Relaxed structures: Fd-3m LaPt2(100) on Fm-3m Cu(100)

1 cell of LaPt2(100) on 5 of Cu(100), with [01-1] along [01-3]; the film is strained by +2.3% and +2.3% in the plane and −3.0% along its normal. The learned potential PET-MAD placed the film on the substrate, for up to three pairs of terminations. DFT then relaxed up to 6 Å on each side of the interface, with the rest of the substrate held and the rest of the film rigid, and the same atoms of each slab alone.

The interface (35 Cu, 6 La and 12 Pt atoms), relaxed in r2SCAN+rVV10:
53
Lattice="2.5239 5.0479 0 -5.0479 2.5239 0 0 0 35.84" pbc="T T F"
Cu -2.524 2.523 6.598
Cu 0 2.523 6.598
Cu -2.524 5.047 6.598
Cu 0 5.047 6.598
Cu -2.524 7.57 6.598
Cu -1.263 1.261 8.316
Cu -3.787 3.784 8.316
Cu -1.263 3.784 8.316
Cu 1.261 3.784 8.316
Cu -1.263 6.308 8.316
Cu 0.001 0.001 10.094
Cu -2.523 2.525 10.094
Cu 0.001 2.525 10.094
Cu -2.523 5.049 10.094
Cu 0.001 5.049 10.094
Cu -1.262 1.262 11.848
Cu -3.786 3.786 11.848
Cu -1.262 3.786 11.848
Cu 1.262 3.786 11.848
Cu -1.262 6.31 11.848
Cu 0 0 13.63
Cu -2.523 2.516 13.624
Cu -0.002 2.53 13.623
Cu -2.522 5.041 13.623
Cu 0 5.055 13.624
Cu -1.268 1.294 15.41
Cu -3.784 3.786 15.372
Cu -1.262 3.785 15.419
Cu 1.26 3.784 15.372
Cu -1.256 6.276 15.41
Cu 2.524 5.046 17.05
Cu -2.571 2.5 17.207
Cu -0.007 2.591 17.172
Cu -2.516 4.978 17.17
Cu 0.047 5.07 17.206
Pt -4.24 3.721 19.108
Pt 1.714 3.843 19.106
La -1.263 3.786 19.738
Pt -1.206 0.708 20.958
Pt -1.32 6.853 20.957
La 1.259 2.518 21.812
Pt -1.927 2.54 22.8
Pt -0.601 5.023 22.802
La -2.526 7.564 23.681
Pt 0 3.149 24.684
Pt -2.52 4.408 24.691
La 0 6.308 25.619
Pt 0.636 1.274 26.606
Pt 1.877 3.759 26.613
La -1.269 3.783 27.493
Pt 1.185 5.714 28.401
Pt -1.191 6.896 28.397
La 1.26 2.529 29.29

The strained slab of Fd-3m LaPt2(100) alone (6 La and 12 Pt atoms), relaxed in r2SCAN+rVV10:
18
Lattice="2.5239 5.0479 0 -5.0479 2.5239 0 0 0 24" pbc="T T F"
Pt -4.378 3.85 6.976
Pt -3.189 6.229 6.972
La -1.26 3.784 7.375
Pt 1.264 5.668 8.701
Pt -1.261 6.93 8.699
La -3.786 5.039 9.546
Pt -1.896 2.51 10.541
Pt -0.629 5.045 10.544
La -2.524 7.561 11.452
Pt 0.001 3.145 12.428
Pt -2.518 4.403 12.435
La 0.001 6.303 13.363
Pt -4.411 3.793 14.351
Pt -3.169 6.278 14.357
La -1.267 3.779 15.237
Pt 1.186 5.709 16.145
Pt -1.189 6.891 16.142
La 1.261 2.524 17.034

The interface (35 Cu, 6 La and 12 Pt atoms), relaxed in r2SCAN+rVV10:
53
Lattice="2.5239 5.0479 0 -5.0479 2.5239 0 0 0 35.84" pbc="T T F"
Cu -2.524 2.523 6.51
Cu 0 2.523 6.51
Cu -2.524 5.047 6.51
Cu 0 5.047 6.51
Cu -2.524 7.57 6.51
Cu -1.263 1.261 8.228
Cu -3.787 3.784 8.228
Cu -1.263 3.784 8.228
Cu 1.261 3.784 8.228
Cu -1.263 6.308 8.228
Cu 0.001 0.001 10.006
Cu -2.523 2.525 10.006
Cu 0.001 2.525 10.006
Cu -2.523 5.049 10.006
Cu 0.001 5.049 10.006
Cu -1.262 1.262 11.76
Cu -3.786 3.786 11.76
Cu -1.262 3.786 11.76
Cu 1.262 3.786 11.76
Cu -1.262 6.31 11.76
Cu -2.518 2.531 13.548
Cu -0.008 2.516 13.537
Cu -2.528 5.049 13.539
Cu 0.005 5.05 13.527
Cu -2.518 7.564 13.545
Cu -1.256 1.244 15.306
Cu -3.783 3.803 15.325
Cu -1.24 3.813 15.324
Cu 1.234 3.771 15.309
Cu -1.258 6.287 15.304
Cu -2.483 2.516 16.986
Cu -2.524 7.537 16.983
Cu -0.042 2.523 17.109
Cu -2.496 5.014 17.123
Cu -0.037 5.131 17.181
Pt 1.306 3.826 18.892
La -3.836 3.286 19.443
Pt -0.763 3.326 20.506
Pt 0.484 5.815 20.48
La -2.501 5.758 21.394
Pt -2.673 2.671 22.339
Pt -0.154 1.407 22.368
La -0.072 4.523 23.228
Pt -3.274 4.547 24.228
Pt -2.012 7.071 24.228
La -1.315 1.987 25.19
Pt -1.416 5.192 26.131
Pt 1.129 3.92 26.155
La -3.776 3.221 27.018
Pt -0.852 3.291 27.977
Pt 0.433 5.883 27.981
La -2.661 5.816 29.085
Pt 0.167 1.233 29.431

The strained slab of Fd-3m LaPt2(100) alone (6 La and 12 Pt atoms), relaxed in r2SCAN+rVV10:
18
Lattice="2.5239 5.0479 0 -5.0479 2.5239 0 0 0 24" pbc="T T F"
Pt 1.449 3.758 6.798
La -3.839 3.25 7.163
Pt -0.8 3.354 8.248
Pt 0.425 5.804 8.248
La -2.526 5.749 9.214
Pt -0.107 1.384 10.055
Pt -2.64 2.651 10.106
La -0.067 4.52 11.045
Pt -3.261 4.541 11.995
Pt -1.999 7.065 11.995
La -1.301 1.981 12.957
Pt 1.142 3.914 13.921
Pt -1.403 5.186 13.898
La -3.763 3.215 14.785
Pt -0.839 3.285 15.743
Pt 0.446 5.877 15.748
La -2.648 5.811 16.852
Pt 0.18 1.227 17.198

The interface (35 Cu, 6 La and 12 Pt atoms), relaxed in r2SCAN+rVV10:
53
Lattice="2.5239 5.0479 0 -5.0479 2.5239 0 0 0 35.84" pbc="T T F"
Cu -2.524 2.523 6.803
Cu 0 2.523 6.803
Cu -2.524 5.047 6.803
Cu 0 5.047 6.803
Cu -2.524 7.57 6.803
Cu -1.263 1.261 8.521
Cu -3.787 3.784 8.521
Cu -1.263 3.784 8.521
Cu 1.261 3.784 8.521
Cu -1.263 6.308 8.521
Cu 0.001 0.001 10.299
Cu -2.523 2.525 10.299
Cu 0.001 2.525 10.299
Cu -2.523 5.049 10.299
Cu 0.001 5.049 10.299
Cu -1.262 1.262 12.053
Cu -3.786 3.786 12.053
Cu -1.262 3.786 12.053
Cu 1.262 3.786 12.053
Cu -1.262 6.31 12.053
Cu -2.52 2.518 13.838
Cu -5.024 2.551 13.834
Cu -2.532 5.044 13.819
Cu 0.01 5.051 13.82
Cu -0.022 2.522 13.851
Cu 1.29 3.818 15.51
Cu -3.778 3.786 15.649
Cu -1.327 3.827 15.613
Cu -1.217 6.265 15.581
Cu -1.271 1.262 15.703
Cu 0.079 2.726 17.181
Cu -2.505 7.335 17.265
Cu -2.577 2.567 17.461
Cu -0.089 5.069 17.531
Cu -2.574 5.014 17.678
La -0.544 1.331 19.298
Pt -1.128 6.318 19.622
Pt -2.337 3.797 19.901
La 0.912 3.735 20.758
Pt -1.799 1.818 21.816
Pt -4.245 3.042 21.776
La -1.677 4.96 22.646
Pt 0.185 2.454 23.614
Pt 1.431 4.941 23.637
La -2.992 2.44 24.593
Pt -0.453 4.321 25.543
Pt -3.002 5.598 25.539
La -0.471 1.179 26.508
Pt -2.358 3.707 27.363
Pt -1.099 6.217 27.366
La 0.794 3.705 28.767
Pt -1.646 1.765 29.108
Pt -4.349 3.116 29.103

The strained slab of Fd-3m LaPt2(100) alone (6 La and 12 Pt atoms), relaxed in r2SCAN+rVV10:
18
Lattice="2.5239 5.0479 0 -5.0479 2.5239 0 0 0 24" pbc="T T F"
La -0.964 1.439 6.987
Pt -2.276 3.784 7.908
Pt -1.103 6.153 7.908
La 0.861 3.684 8.872
Pt -4.353 3.147 9.589
Pt -1.781 1.857 9.826
La -1.663 4.957 10.733
Pt 0.206 2.442 11.639
Pt 1.468 4.966 11.637
La -2.98 2.462 12.6
Pt -0.441 4.343 13.549
Pt -2.99 5.62 13.546
La -0.459 1.201 14.515
Pt -2.345 3.729 15.37
Pt -1.087 6.239 15.373
La 0.806 3.727 16.774
Pt -1.634 1.787 17.115
Pt -4.336 3.138 17.11
